Relaxed point defects in Ag2MgSnSe4 (I-42m)

Each is one defect in a periodic cell, named by the atoms that it adds and removes. Nearby atoms may have rearranged, and its site needn't be the most stable one. Unless it was free, the lattice is the bulk crystal's, which may come from another functional.

Sn in place of one Ag atom (Ag11Mg6Se24Sn7, charge +3), loosely relaxed in r2SCAN+rVV10:
48
Lattice="2.9529 -8.8586 -6.1863 2.9529 8.8586 -6.1863 8.8586 -2.9529 6.1863" pbc="T T T"
Ag 5.929 -3.016 -9.319
Sn 5.893 2.946 -9.29
Se 7.33 1.412 -7.785
Se 4.442 4.47 -7.809
Se 4.46 -1.598 -7.669
Se 10.363 -1.506 -7.697
Se 7.295 -4.417 -7.601
Sn 5.966 -6.038 -6.182
Mg 8.852 -2.955 -6.155
Mg 3.022 8.776 -6.177
Sn 5.758 -0.06 -6.127
Se 10.435 -4.381 -4.712
Se 7.337 -1.434 -4.702
Se 10.235 1.397 -4.718
Se 4.467 1.556 -4.677
Se 7.352 4.379 -4.696
Se 4.486 7.287 -4.684
Se 7.461 -7.337 -4.606
Se 4.485 -4.445 -4.551
Se 13.228 -1.478 -4.585
Ag 5.996 -8.915 -3.17
Ag 9.03 -5.847 -3.094
Ag 2.893 0.144 -3.128
Ag 8.866 5.837 -3.11
Ag 5.957 -2.83 -2.978
Ag 8.776 -0.022 -3.043
Ag 5.867 3.038 -2.982
Ag 11.809 -3.064 -2.943
Se 7.436 -4.434 -1.556
Se 10.385 -7.44 -1.507
Se 10.29 -1.503 -1.533
Se 4.38 -1.366 -1.536
Se 1.411 1.528 -1.463
Se 7.373 1.52 -1.51
Se 10.366 4.408 -1.501
Sn 8.794 -8.786 -0.081
Mg 11.713 -5.884 0.039
Mg 5.951 -5.836 -0.031
Sn 8.839 -2.954 -0.006
Sn 3.097 -2.905 0.006
Mg 11.742 -0.065 -0.016
Mg 5.951 0.013 0.023
Sn 8.87 2.95 -0.029
Se 10.312 -4.373 1.533
Se 7.374 -1.527 1.505
Se 10.352 1.499 1.453
Ag 8.724 -5.897 2.941
Ag 8.877 -0.003 2.978

Sn in place of one Ag atom (Ag11Mg6Se24Sn7, charge +2, atomic moments summing to 0.7 μB), relaxed in r2SCAN+rVV10:
48
Lattice="2.9529 -8.8586 -6.1863 2.9529 8.8586 -6.1863 8.8586 -2.9529 6.1863" pbc="T T T"
Ag 5.954 -2.979 -9.282
Se 7.392 -4.447 -7.693
Se 4.46 -1.52 -7.703
Se 10.304 -1.471 -7.718
Se 4.378 4.489 -7.664
Se 7.407 1.371 -7.627
Sn 5.962 -5.964 -6.25
Mg 8.858 -2.969 -6.17
Sn 5.825 -0.09 -6.105
Se 7.414 -7.317 -4.665
Se 4.523 -4.372 -4.714
Se 10.444 -4.375 -4.712
Se 7.326 -1.532 -4.654
Se 13.194 -1.515 -4.724
Se 10.3 1.392 -4.666
Se 4.469 1.486 -4.66
Se 7.382 4.455 -4.667
Se 4.444 7.364 -4.685
Ag 5.945 -8.843 -3.177
Ag 8.977 -5.833 -3.162
Sn 2.962 -5.91 -3.1
Ag 8.773 -0.048 -3.089
Ag 2.901 0.089 -3.095
Ag 5.956 2.959 -3.073
Ag 11.807 -2.957 -2.969
Ag 8.883 5.902 -3.04
Ag 5.911 -2.95 -2.932
Se 10.324 -7.409 -1.532
Se 7.432 -4.489 -1.507
Se 10.274 -1.483 -1.49
Se 4.37 -1.424 -1.515
Se 1.422 1.543 -1.512
Se 7.393 1.479 -1.489
Se 10.356 4.379 -1.527
Sn 8.785 -8.811 -0.088
Mg 0.037 -0.052 -0.052
Mg 11.737 -5.873 -0.036
Sn 8.831 -2.971 0.005
Sn 3.022 -2.905 0.042
Mg 5.918 0 0.018
Sn 8.874 2.941 -0.019
Mg 5.945 -5.869 0.056
Mg 11.743 -0.067 0.053
Se 10.337 -4.389 1.507
Se 7.37 -1.522 1.501
Se 10.348 1.52 1.503
Ag 8.823 -5.912 2.977
Ag 8.834 0.025 2.992

One Ag vacancy (Ag31Mg16Se64Sn16, charge -1), relaxed in r2SCAN+rVV10:
127
Lattice="11.8114 11.8114 0 -11.8114 11.8114 0 0 11.8114 12.3725" pbc="T T T"
Sn -2.935 8.804 0.021
Sn 2.939 8.825 0.013
Mg 5.902 11.773 0.012
Sn 8.873 14.73 0.035
Sn -8.896 14.767 0.05
Sn -2.958 14.75 0.001
Mg -5.911 17.692 0.024
Mg -0.006 17.688 0.001
Sn -2.947 20.669 0.012
Sn 2.917 20.693 0.013
Mg 0.016 5.772 0.107
Mg 11.772 11.872 0.096
Se -1.514 7.328 1.54
Se 4.405 7.375 1.528
Se -4.391 10.305 1.498
Se 1.491 10.308 1.514
Se 7.419 10.322 1.533
Se -7.381 13.264 1.485
Se -1.478 13.288 1.493
Se 4.432 13.304 1.496
Se -4.402 16.215 1.521
Se 1.503 16.229 1.507
Se 7.405 16.257 1.492
Se -1.46 19.213 1.504
Se 4.41 19.212 1.477
Se 1.54 22.195 1.542
Se 1.344 4.156 1.63
Se 10.453 13.517 1.594
Ag 2.771 5.864 2.937
Ag 8.997 11.89 2.975
Ag -0.014 8.835 3.093
Ag -5.917 8.881 3.082
Ag 5.884 8.887 3.106
Ag -2.964 11.843 3.1
Ag 2.959 11.835 3.087
Ag -5.974 14.804 3.094
Ag -0.014 14.794 3.092
Ag 5.939 14.799 3.097
Ag -2.951 17.76 3.092
Ag 2.968 17.751 3.101
Ag 0.004 20.76 3.089
Ag -8.9 11.995 3.234
Ag 8.929 17.586 3.239
Se 7.401 13.241 4.636
Se 10.579 16.101 4.571
Se 1.219 25.204 4.585
Se 1.477 7.365 4.695
Se -1.479 10.34 4.684
Se 4.431 10.362 4.711
Se -4.479 13.284 4.678
Se 1.444 13.267 4.681
Se -1.492 16.248 4.698
Se 4.424 16.236 4.692
Se -7.455 16.291 4.654
Se -4.48 19.16 4.694
Se 1.432 19.175 4.674
Se 7.353 19.152 4.653
Se -1.511 22.151 4.709
Se 4.413 22.163 4.673
Mg 8.953 14.763 6.081
Sn 11.79 17.673 6.141
Mg 2.857 26.52 6.092
Sn -0.007 11.793 6.187
Mg -2.963 14.73 6.194
Mg 2.95 14.728 6.193
Sn -5.95 17.677 6.172
Sn -0.004 17.699 6.189
Sn 5.915 17.689 6.18
Mg -8.848 20.645 6.198
Mg -2.966 20.626 6.194
Mg 2.949 20.637 6.181
Mg 8.844 20.637 6.172
Sn -5.871 23.636 6.174
Sn 0.017 23.629 6.156
Sn 5.882 23.617 6.179
Se 7.424 16.219 7.629
Se 4.403 25.1 7.644
Se 1.476 10.344 7.682
Se -1.439 13.28 7.696
Se 4.487 13.292 7.688
Se -4.462 16.229 7.672
Se 1.462 16.23 7.684
Se -7.35 19.175 7.701
Se -1.451 19.169 7.697
Se 4.459 19.162 7.687
Se 10.35 19.166 7.673
Se 1.476 22.146 7.675
Se -4.427 22.155 7.682
Se 7.376 22.164 7.671
Se -1.478 25.052 7.688
Se 1.496 28.086 7.675
Ag 2.968 11.855 9.249
Ag -0.005 26.602 9.222
Ag -0.045 8.905 9.267
Ag -2.955 11.843 9.279
Ag 0.005 14.789 9.338
Ag 5.919 14.851 9.292
Ag -2.997 17.736 9.254
Ag 2.925 17.747 9.276
Ag 8.84 17.728 9.286
Ag -8.889 17.776 9.303
Ag -5.901 20.707 9.28
Ag 0.042 20.666 9.296
Ag 5.912 20.697 9.281
Ag -2.952 23.628 9.315
Ag 2.938 23.66 9.29
Ag 5.877 26.564 9.277
Se 1.497 13.271 10.887
Se -1.541 16.244 10.872
Se 4.383 16.232 10.898
Se 1.445 19.147 10.941
Se -4.44 19.208 10.879
Se 7.383 19.205 10.895
Se -7.421 22.126 10.863
Se -1.496 22.094 10.88
Se 4.385 22.116 10.877
Se 10.322 22.168 10.915
Se -4.439 25.113 10.88
Se 1.452 25.12 10.879
Se 7.368 25.105 10.891
Se -1.498 28.02 10.867
Se 4.385 28.035 10.862
Se 1.443 31.043 10.889
Mg -5.904 23.579 12.367
Mg -0.004 23.585 12.371
Sn 2.946 26.56 12.371
Mg 5.889 29.507 12.364
